Relaxed crystal structures

CaCu2SnSe4 (I-4), relaxed in r2SCAN:
{"group": "I-4", "cell": {"a": 5.856, "c": 12.073}, "sites": [["Cu", "2a", 0, 0, 0], ["Cu", "2c", 0, 0.5, 0.25], ["Ca", "2b", 0, 0, 0.5], ["Sn", "2d", 0, 0.5, 0.75], ["Se", "8g", 0.2113, 0.2316, 0.1322]]}

Cu2CdSnS4 (I-4), relaxed in r2SCAN:
{"group": "I-4", "cell": {"a": 5.515, "c": 11.132}, "sites": [["Cu", "2a", 0, 0, 0], ["Cu", "2c", 0, 0.5, 0.25], ["Cd", "2b", 0, 0, 0.5], ["Sn", "2d", 0, 0.5, 0.75], ["S", "8g", 0.2209, 0.2417, 0.1278]]}

SrCu2SnSe4 (I-4), relaxed in r2SCAN:
{"group": "I-4", "cell": {"a": 5.962, "c": 12.174}, "sites": [["Cu", "2a", 0, 0, 0], ["Cu", "2c", 0, 0.5, 0.25], ["Sr", "2b", 0, 0, 0.5], ["Sn", "2d", 0, 0.5, 0.75], ["Se", "8g", 0.2027, 0.2205, 0.1369]]}
